Relaxed surfaces of La4CeCaNb6O24 (P-1)

Miller indices refer to the conventional cell with roughly a = 7.3 Å, b = 17.5 Å, c = 7.8 Å, alpha = 90.8°, beta = 93.7°, gamma = 78.0°. A slab's termination, or an adsorbate's site, needn't be the most stable one. Unless it was free, the lattice is the bulk crystal's, which may come from another functional.

A (010) slab with H added as an adsorbate (2 Ca, 2 Ce, 1 H, 8 La, 12 Nb and 48 O atoms, net moment 1 μB), relaxed in r2SCAN with the first 22 atoms held:
73
Lattice="0.3321 7.3655 0 -7.7621 0 0 0 0 31.9445" pbc="T T F"
O -4.723 2.796 6.738
O -4.566 6.441 6.734
O -7.657 2.042 6.784
O -1.633 7.191 6.782
La -2.349 2.433 7.466
La -6.94 6.804 7.468
Nb -6.229 2.8 7.746
Nb -3.061 6.436 7.744
O -6.933 4.502 8.186
O -2.364 4.733 8.19
O -3.376 0.759 8.779
O -6.249 1.113 8.783
O -1.062 2.372 9.513
O -4.765 3.148 9.485
O -4.533 6.089 9.479
O -0.473 6.865 9.51
Ca -0.769 4.617 10.277
Ce -4.81 0.937 10.454
Nb -4.645 4.622 10.639
Nb -0.935 0.934 10.668
O -2.671 0.83 11.5
O -6.958 1.023 11.5
O -6.353 4.596 11.459
O -2.94 4.623 11.46
O -4.536 2.598 12.202
O -1.076 2.883 12.231
O -0.456 6.339 12.218
O -4.763 6.61 12.18
Nb -2.787 2.747 13.027
Nb -6.51 6.472 13.014
La -6.699 2.815 13.307
La -2.599 6.404 13.301
O -7.106 0.523 14.197
O -2.517 1.333 14.207
O -3.071 4.164 14.2
O -6.23 5.053 14.192
O -1.034 6.023 15.246
O -4.209 6.865 15.217
O -5.108 2.366 15.288
O -0.471 3.186 15.31
La -0.914 0.931 16.092
La -4.674 4.605 16.104
Nb -4.82 0.902 16.382
Nb -0.767 4.631 16.428
O -6.508 0.825 17.252
O -3.108 1.096 17.267
O -2.487 4.43 17.276
O -6.84 4.723 17.302
O -4.317 6.371 17.863
O -0.967 6.544 17.893
O -0.632 2.639 18.123
O -4.935 2.92 18.126
Nb -2.652 6.471 18.702
Nb -6.659 2.776 18.917
Ca -6.53 6.478 18.907
Ce -2.765 2.756 19.097
O -3.118 0.531 19.936
O -2.545 5.019 19.941
O -6.611 1.338 20.074
O -6.674 4.176 20.167
O -5.024 6.208 20.635
O -0.191 6.672 20.709
O -4.297 2.966 21.14
O -1.254 2.618 21.202
Nb -5.041 4.629 21.602
Nb -0.547 0.908 21.727
La -4.55 0.635 21.854
La -1.238 5.019 21.858
O -1.973 0.181 22.695
O -3.756 5.286 22.732
O -6.789 0.903 22.776
O -6.594 4.638 22.893
H -6.344 4.959 23.767

A (010) slab with H added as an adsorbate (2 Ca, 2 Ce, 1 H, 8 La, 12 Nb and 48 O atoms, net moment 0.4 μB), relaxed in r2SCAN with the first 22 atoms held:
73
Lattice="0.3321 7.3655 0 -7.7621 0 0 0 0 31.9445" pbc="T T F"
O -4.723 2.796 6.738
O -4.566 6.441 6.734
O -7.657 2.042 6.784
O -1.633 7.191 6.782
La -2.349 2.433 7.466
La -6.94 6.804 7.468
Nb -6.229 2.8 7.746
Nb -3.061 6.436 7.744
O -6.933 4.502 8.186
O -2.364 4.733 8.19
O -3.376 0.759 8.779
O -6.249 1.113 8.783
O -1.062 2.372 9.513
O -4.765 3.148 9.485
O -4.533 6.089 9.479
O -0.473 6.865 9.51
Ca -0.769 4.617 10.277
Ce -4.81 0.937 10.454
Nb -4.645 4.622 10.639
Nb -0.935 0.934 10.668
O -2.671 0.83 11.5
O -6.958 1.023 11.5
O -6.354 4.604 11.463
O -2.94 4.628 11.462
O -4.532 2.609 12.207
O -1.078 2.886 12.231
O -0.462 6.335 12.222
O -4.759 6.611 12.193
Nb -2.786 2.751 13.031
Nb -6.51 6.471 13.006
La -6.699 2.815 13.305
La -2.599 6.408 13.298
O -7.107 0.517 14.198
O -2.514 1.331 14.207
O -3.072 4.173 14.204
O -6.23 5.06 14.194
O -5.09 2.364 15.265
O -0.499 3.187 15.283
O -1.049 6.014 15.284
O -4.197 6.88 15.269
La -0.914 0.893 16.084
La -4.664 4.646 16.093
Nb -4.815 0.939 16.407
Nb -0.763 4.604 16.439
O -6.528 0.849 17.256
O -3.083 1.048 17.279
O -2.501 4.494 17.31
O -6.81 4.701 17.264
O -0.642 2.659 17.966
O -4.93 2.871 17.952
O -4.349 6.418 18.013
O -0.907 6.48 18.021
Nb -6.656 2.744 18.718
Nb -2.633 6.442 18.794
Ce -2.772 2.751 18.993
Ca -6.518 6.444 19.056
O -6.548 1.335 19.944
O -2.838 0.515 20.014
O -6.757 4.165 19.952
O -2.784 5.02 20.041
O -4.235 2.965 20.837
O -1.423 2.594 20.883
O -5.032 6.286 21.169
O -0.32 6.534 21.243
Nb -1.368 0.839 21.74
Nb -4.292 4.676 21.673
La -5.321 1.226 21.932
La -0.242 4.265 21.904
O -7.641 1.522 22.703
O -5.66 4.006 22.733
O -2.85 0.596 22.794
O -2.76 5.05 22.86
H -2.646 6.024 22.977

A (010) slab with H added as an adsorbate (2 Ca, 2 Ce, 1 H, 8 La, 12 Nb and 48 O atoms, net moment 1 μB), relaxed in r2SCAN with the first 22 atoms held:
73
Lattice="0.3321 7.3655 0 -7.7621 0 0 0 0 31.9445" pbc="T T F"
O -4.723 2.796 6.738
O -4.566 6.441 6.734
O -7.657 2.042 6.784
O -1.633 7.191 6.782
La -2.349 2.433 7.466
La -6.94 6.804 7.468
Nb -6.229 2.8 7.746
Nb -3.061 6.436 7.744
O -6.933 4.502 8.186
O -2.364 4.733 8.19
O -3.376 0.759 8.779
O -6.249 1.113 8.783
O -1.062 2.372 9.513
O -4.765 3.148 9.485
O -4.533 6.089 9.479
O -0.473 6.865 9.51
Ca -0.769 4.617 10.277
Ce -4.81 0.937 10.454
Nb -4.645 4.622 10.639
Nb -0.935 0.934 10.668
O -2.671 0.83 11.5
O -6.958 1.023 11.5
O -6.354 4.604 11.461
O -2.942 4.63 11.463
O -4.531 2.609 12.208
O -1.08 2.885 12.229
O -0.463 6.337 12.221
O -4.759 6.614 12.194
Nb -2.786 2.751 13.034
Nb -6.511 6.473 13.005
La -6.7 2.814 13.3
La -2.599 6.411 13.302
O -7.108 0.517 14.198
O -2.513 1.333 14.212
O -3.069 4.174 14.209
O -6.233 5.06 14.191
O -5.097 2.368 15.256
O -0.498 3.19 15.275
O -1.052 6.017 15.292
O -4.19 6.877 15.272
La -0.907 0.89 16.098
La -4.675 4.648 16.084
Nb -4.827 0.944 16.399
Nb -0.744 4.601 16.436
O -6.518 0.802 17.247
O -6.808 4.752 17.242
O -3.103 1.05 17.293
O -2.495 4.547 17.336
O -0.63 2.685 17.938
O -4.965 2.894 17.949
O -4.349 6.366 18.034
O -0.893 6.522 18.045
Nb -6.678 2.77 18.773
Nb -2.626 6.349 18.767
Ce -2.803 2.758 18.977
Ca -6.485 6.438 19.084
O -6.557 1.32 19.949
O -6.852 4.2 19.95
O -2.657 4.987 20.041
O -2.875 0.468 20.053
O -1.329 2.491 20.787
O -4.249 2.924 20.763
O -4.945 6.289 21.278
O -0.355 6.587 21.413
Nb -1.645 0.804 21.628
Nb -4.284 4.581 21.777
La -5.294 1.203 21.917
La -0.421 4.29 21.953
O -5.735 3.876 22.736
O -3.004 0.823 22.81
O -2.768 4.597 22.788
O -0.064 1.62 22.874
H -0.186 1.447 23.813

A (010) slab (2 Ca, 2 Ce, 8 La, 12 Nb and 48 O atoms), relaxed in r2SCAN with the first 22 atoms held:
72
Lattice="0.3321 7.3655 0 -7.7621 0 0 0 0 31.9445" pbc="T T F"
O -4.723 2.796 6.738
O -4.566 6.441 6.734
O -7.657 2.042 6.784
O -1.633 7.191 6.782
La -2.349 2.433 7.466
La -6.94 6.804 7.468
Nb -6.229 2.8 7.746
Nb -3.061 6.436 7.744
O -6.933 4.502 8.186
O -2.364 4.733 8.19
O -3.376 0.759 8.779
O -6.249 1.113 8.783
O -1.062 2.372 9.513
O -4.765 3.148 9.485
O -4.533 6.089 9.479
O -0.473 6.865 9.51
Ca -0.769 4.617 10.277
Ce -4.81 0.937 10.454
Nb -4.645 4.622 10.639
Nb -0.935 0.934 10.668
O -2.671 0.83 11.5
O -6.958 1.023 11.5
O -2.943 4.63 11.449
O -6.352 4.604 11.45
O -4.535 2.585 12.168
O -1.079 2.877 12.219
O -0.465 6.343 12.209
O -4.754 6.635 12.155
Nb -2.785 2.741 13.027
Nb -6.512 6.48 12.996
La -6.698 2.818 13.329
La -2.6 6.404 13.326
O -7.112 0.516 14.181
O -2.506 1.327 14.194
O -3.091 4.165 14.177
O -6.213 5.069 14.166
O -5.098 2.369 15.249
O -0.493 3.181 15.263
O -1.062 5.993 15.278
O -4.18 6.898 15.267
La -0.907 0.879 16.113
La -4.673 4.659 16.116
Nb -4.82 0.957 16.416
Nb -0.761 4.582 16.448
O -6.528 0.819 17.224
O -6.807 4.719 17.233
O -3.07 1.11 17.276
O -2.519 4.427 17.289
O -0.647 2.675 17.944
O -4.934 2.861 17.941
O -4.33 6.431 17.994
O -0.921 6.458 17.993
Nb -6.669 2.761 18.776
Nb -2.628 6.44 18.803
Ce -2.795 2.758 18.988
Ca -6.506 6.444 19.159
O -6.547 1.322 19.928
O -6.8 4.196 19.931
O -2.845 0.546 19.959
O -2.744 4.972 19.964
O -1.359 2.581 20.662
O -4.233 2.936 20.66
O -4.913 6.328 21.255
O -0.348 6.554 21.254
Nb -1.377 0.894 21.699
Nb -4.215 4.623 21.699
La -5.253 1.258 21.975
La -0.336 4.259 21.974
O -2.884 0.898 22.709
O 0.051 1.645 22.66
O -5.645 3.869 22.658
O -2.711 4.618 22.709
